Relaxed structures: Cmme Pb2OClF(010) on P-4m2 AlInP2(112) [zincblende (110)]

4 cells of Pb2OClF(010) on 3 of AlInP2(112), with [10-1] along [11-1]; the film is strained by +4.7% and −1.0% in the plane and −1.3% along its normal. The learned potential PET-MAD placed the film on the substrate, for up to three pairs of terminations. DFT then relaxed up to 6 Å on each side of the interface, with the rest of the substrate held and the rest of the film rigid, and the same atoms of each slab alone.

The interface (27 Al, 24 Cl, 24 F, 27 In, 24 O, 54 P and 48 Pb atoms), relaxed in r2SCAN+rVV10:
228
Lattice="0 8.0216 0 -16.9689 0 0 0 0 50.4" pbc="T T F"
P -12.788 5.844 7.209
P -7.132 5.844 7.209
P -1.476 5.844 7.209
P -12.989 2.04 7.372
P -7.332 2.04 7.372
P -1.676 2.04 7.372
Al -11.735 3.911 7.935
Al -6.079 3.911 7.935
Al -0.423 3.911 7.935
In -11.705 7.989 7.888
In -6.048 7.989 7.888
In -0.392 7.989 7.888
Al -14.154 1.945 9.433
Al -8.498 1.945 9.433
Al -2.841 1.945 9.433
P -15.575 3.85 9.411
P -9.918 3.85 9.411
P -4.262 3.85 9.411
In -14.143 5.938 9.385
In -8.487 5.938 9.385
In -2.831 5.938 9.385
P -15.546 0.022 9.603
P -9.89 0.022 9.603
P -4.234 0.022 9.603
P -12.744 1.855 11.386
P -7.088 1.855 11.386
P -1.431 1.855 11.386
In -11.338 3.963 11.528
In -5.681 3.963 11.528
In -0.025 3.963 11.528
Al -11.328 7.956 11.519
Al -5.671 7.956 11.519
Al -0.015 7.956 11.519
P -12.769 6.053 11.556
P -7.113 6.053 11.556
P -1.456 6.053 11.556
P -15.555 7.875 13.41
P -9.899 7.875 13.41
P -4.242 7.875 13.41
In -14.141 1.949 13.5
In -8.485 1.949 13.5
In -2.828 1.949 13.5
Al -14.141 5.96 13.5
Al -8.485 5.96 13.5
Al -2.828 5.96 13.5
P -15.555 4.045 13.59
P -9.899 4.045 13.59
P -4.242 4.045 13.59
P -12.727 5.881 15.415
P -7.07 5.881 15.415
P -1.414 5.881 15.415
Al -11.313 3.966 15.505
Al -5.656 3.966 15.505
Al 0 3.966 15.505
In -11.313 7.977 15.505
In -5.656 7.977 15.505
In 0 7.977 15.505
P -12.727 2.051 15.595
P -7.07 2.051 15.595
P -1.414 2.051 15.595
P -15.555 3.887 17.421
P -9.899 3.887 17.421
P -4.242 3.887 17.421
Al -14.141 1.972 17.511
Al -8.485 1.972 17.511
Al -2.828 1.972 17.511
In -14.141 5.983 17.511
In -8.485 5.983 17.511
In -2.828 5.983 17.511
P -15.555 0.057 17.601
P -9.899 0.057 17.601
P -4.242 0.057 17.601
P -12.771 1.882 19.447
P -7.081 1.879 19.437
P -1.449 1.882 19.487
In -11.343 3.968 19.493
In -5.654 3.971 19.514
In -0.014 3.972 19.494
Al -11.352 7.99 19.485
Al -5.648 8.001 19.492
Al -0.009 7.994 19.496
P -12.756 6.067 19.627
P -7.056 6.085 19.607
P -1.425 6.075 19.637
P -15.538 7.9 21.381
P -9.951 7.886 21.388
P -4.187 7.909 21.419
In -8.53 1.941 21.537
P -9.877 4.071 21.545
Al -8.519 6.003 21.505
In -14.12 1.973 21.621
P -15.558 4.075 21.617
P -4.233 4.093 21.627
Al -14.123 5.987 21.609
Al -2.795 5.987 21.616
In -2.807 2.002 21.672
Al -0.376 4.046 23.104
In -6.045 7.944 23.072
Al -11.421 4.012 23.321
Al -5.944 4.024 23.256
In -11.561 7.959 23.329
In -0.17 7.968 23.291
P -7.339 5.891 23.543
P -12.889 5.824 23.622
P -7.149 2.05 23.656
P -12.742 2.125 23.713
P -1.613 5.919 23.708
P -1.407 2.099 23.87
Cl -15.184 8.009 25.068
Cl -10.164 4.043 25.27
Cl -9.941 0.006 25.447
Cl -5.084 4.068 25.354
Pb -8.02 1.983 26.78
Pb -11.963 2.069 26.839
Pb -3.394 2.061 26.833
Pb -12.212 5.993 26.806
Pb -7.783 6.076 26.78
Pb -16.442 1.996 26.88
Pb -3.643 6.024 26.862
Pb -16.224 6.097 26.884
O -7.819 0.02 28.047
F -14.282 2.031 28.034
F -5.636 2.008 27.961
O -3.507 4.046 28.029
F -9.954 6.014 28.024
O -5.651 6.075 28.01
O -16.377 0.027 28.085
O -1.465 2.028 28.11
O -9.972 2.052 28.095
O -12.128 4.056 28.096
O -14.27 6.038 28.053
F -1.478 6.057 28.117
F -7.813 4.063 28.21
F -12.133 0 28.259
F -3.554 0.06 28.288
F -16.34 4.007 28.33
Pb -9.767 0.138 29.336
Pb -5.532 4.159 29.281
Pb -5.904 7.947 29.334
Pb -1.31 0.144 29.437
Pb -10.157 3.939 29.362
Pb -1.637 3.924 29.423
Pb -14.027 4.15 29.389
Pb -14.38 7.931 29.366
Cl -16.498 1.927 31.187
Cl -8.014 1.927 31.187
Cl -11.926 2.134 31.185
Cl -3.442 2.134 31.185
Cl -12.256 5.938 31.187
Cl -3.771 5.938 31.187
Cl -16.168 6.145 31.185
Cl -7.684 6.145 31.185
Pb -9.818 0.114 32.991
Pb -1.333 0.114 32.991
Pb -10.12 3.941 32.99
Pb -1.636 3.941 32.99
Pb -14.06 4.125 32.991
Pb -5.575 4.125 32.991
Pb -14.362 7.952 32.99
Pb -5.878 7.952 32.99
O -16.334 0.024 34.243
F -12.09 0.025 34.205
O -7.849 0.024 34.243
F -3.605 0.025 34.205
F -16.332 4.036 34.205
O -12.091 4.035 34.243
F -7.848 4.036 34.205
O -3.607 4.035 34.243
F -14.211 2.027 34.32
O -9.968 2.031 34.284
F -5.727 2.027 34.32
O -1.484 2.031 34.284
O -14.21 6.041 34.284
F -9.969 6.037 34.32
O -5.726 6.041 34.284
F -1.484 6.037 34.32
Pb -16.484 1.935 35.536
Pb -8 1.935 35.536
Pb -11.939 2.12 35.536
Pb -3.455 2.12 35.536
Pb -12.242 5.946 35.536
Pb -3.757 5.946 35.536
Pb -16.181 6.131 35.536
Pb -7.697 6.131 35.536
Cl -9.805 0.129 37.34
Cl -1.32 0.129 37.34
Cl -10.135 3.933 37.342
Cl -1.65 3.933 37.342
Cl -14.047 4.14 37.34
Cl -5.563 4.14 37.34
Cl -14.377 7.943 37.342
Cl -5.892 7.943 37.342
Pb -16.46 1.962 39.152
Pb -7.976 1.962 39.152
Pb -11.91 2.148 39.206
Pb -3.426 2.148 39.206
Pb -12.218 5.973 39.152
Pb -3.733 5.973 39.152
Pb -16.153 6.159 39.206
Pb -7.668 6.159 39.206
F -14.193 2.1 40.364
O -9.919 2.057 40.439
F -5.709 2.1 40.364
O -1.434 2.057 40.439
O -14.161 6.067 40.439
F -9.951 6.111 40.364
O -5.676 6.067 40.439
F -1.466 6.111 40.364
O -16.306 0.088 40.475
O -7.822 0.088 40.475
F -16.236 4.01 40.507
F -7.752 4.01 40.507
O -12.064 4.099 40.475
O -3.579 4.099 40.475
F -11.994 8.021 40.507
F -3.51 8.021 40.507
Pb -9.839 0.085 41.705
Pb -1.355 0.085 41.705
Pb -14.081 4.096 41.705
Pb -5.597 4.096 41.705
Pb -10.17 3.902 41.769
Pb -1.686 3.902 41.769
Pb -14.412 7.913 41.769
Pb -5.928 7.913 41.769
Cl -11.891 2.178 43.18
Cl -3.407 2.178 43.18
Cl -16.134 6.189 43.18
Cl -7.649 6.189 43.18

The strained slab of Cmme Pb2OClF(010) alone (24 Cl, 24 F, 24 O and 48 Pb atoms), relaxed in r2SCAN+rVV10:
120
Lattice="0 8.0216 0 -16.9689 0 0 0 0 32" pbc="T T F"
Cl -10.176 3.896 7.156
Cl -1.693 3.894 7.154
Cl -14.421 7.905 7.156
Cl -5.934 7.908 7.155
Pb -11.89 2.168 8.52
Pb -3.406 2.168 8.521
Pb -16.133 6.178 8.521
Pb -7.647 6.179 8.52
Pb -16.465 1.967 8.577
Pb -7.98 1.968 8.577
Pb -12.223 5.978 8.576
Pb -3.738 5.978 8.576
O -10.002 1.958 9.809
O -1.518 1.958 9.809
F -14.314 2.065 9.764
F -5.83 2.065 9.764
O -12.15 4.008 9.843
O -3.666 4.009 9.843
O -14.245 5.969 9.809
O -5.76 5.968 9.809
F -10.073 6.076 9.764
F -1.588 6.076 9.764
O -16.392 8.02 9.844
O -7.908 8.02 9.843
F -16.344 3.95 9.92
F -7.859 3.951 9.919
F -12.102 7.961 9.919
F -3.617 7.961 9.92
Pb -9.845 0.087 11.131
Pb -1.36 0.087 11.131
Pb -10.149 3.918 11.065
Pb -1.665 3.918 11.066
Pb -14.087 4.098 11.131
Pb -5.603 4.098 11.131
Pb -14.392 7.928 11.066
Pb -5.907 7.928 11.065
Cl -16.488 1.922 12.923
Cl -8.004 1.922 12.923
Cl -11.916 2.13 12.921
Cl -3.432 2.13 12.921
Cl -12.246 5.933 12.923
Cl -3.761 5.933 12.923
Cl -16.158 6.14 12.921
Cl -7.674 6.14 12.921
Pb -9.808 0.11 14.726
Pb -1.323 0.11 14.726
Pb -10.11 3.936 14.726
Pb -1.626 3.936 14.726
Pb -14.05 4.12 14.726
Pb -5.565 4.12 14.726
Pb -14.353 7.947 14.726
Pb -5.868 7.947 14.726
F -12.08 0.021 15.941
F -3.595 0.021 15.941
F -16.322 4.031 15.941
F -7.838 4.031 15.941
O -16.324 0.019 15.978
O -7.839 0.019 15.978
O -9.958 2.026 16.02
O -1.474 2.026 16.02
O -12.082 4.03 15.978
O -3.597 4.03 15.978
O -14.2 6.037 16.02
O -5.716 6.037 16.02
F -14.201 2.022 16.055
F -5.717 2.022 16.055
F -9.959 6.033 16.055
F -1.474 6.033 16.055
Pb -16.474 1.931 17.271
Pb -7.99 1.931 17.271
Pb -11.929 2.116 17.271
Pb -3.445 2.116 17.271
Pb -12.232 5.942 17.271
Pb -3.747 5.942 17.271
Pb -16.172 6.127 17.271
Pb -7.687 6.127 17.271
Cl -9.795 0.124 19.076
Cl -1.311 0.124 19.076
Cl -10.125 3.928 19.078
Cl -1.64 3.928 19.078
Cl -14.037 4.135 19.076
Cl -5.553 4.135 19.076
Cl -14.367 7.939 19.078
Cl -5.883 7.939 19.078
Pb -16.45 1.957 20.887
Pb -7.966 1.957 20.887
Pb -11.9 2.143 20.942
Pb -3.416 2.143 20.942
Pb -12.208 5.968 20.887
Pb -3.723 5.968 20.887
Pb -16.143 6.154 20.942
Pb -7.658 6.154 20.942
F -14.183 2.095 22.099
F -5.699 2.095 22.099
F -9.941 6.106 22.099
F -1.456 6.106 22.099
O -16.296 0.084 22.21
O -7.812 0.084 22.21
O -9.909 2.052 22.175
O -1.424 2.052 22.175
F -16.226 4.005 22.243
F -7.742 4.005 22.243
O -12.054 4.095 22.21
O -3.57 4.095 22.21
O -14.151 6.063 22.175
O -5.667 6.063 22.175
F -11.984 8.016 22.243
F -3.5 8.016 22.243
Pb -9.829 0.08 23.44
Pb -1.345 0.08 23.44
Pb -14.071 4.091 23.44
Pb -5.587 4.091 23.44
Pb -10.16 3.898 23.504
Pb -1.676 3.898 23.504
Pb -14.402 7.909 23.504
Pb -5.918 7.909 23.504
Cl -11.881 2.173 24.915
Cl -3.397 2.173 24.915
Cl -16.124 6.184 24.915
Cl -7.639 6.184 24.915
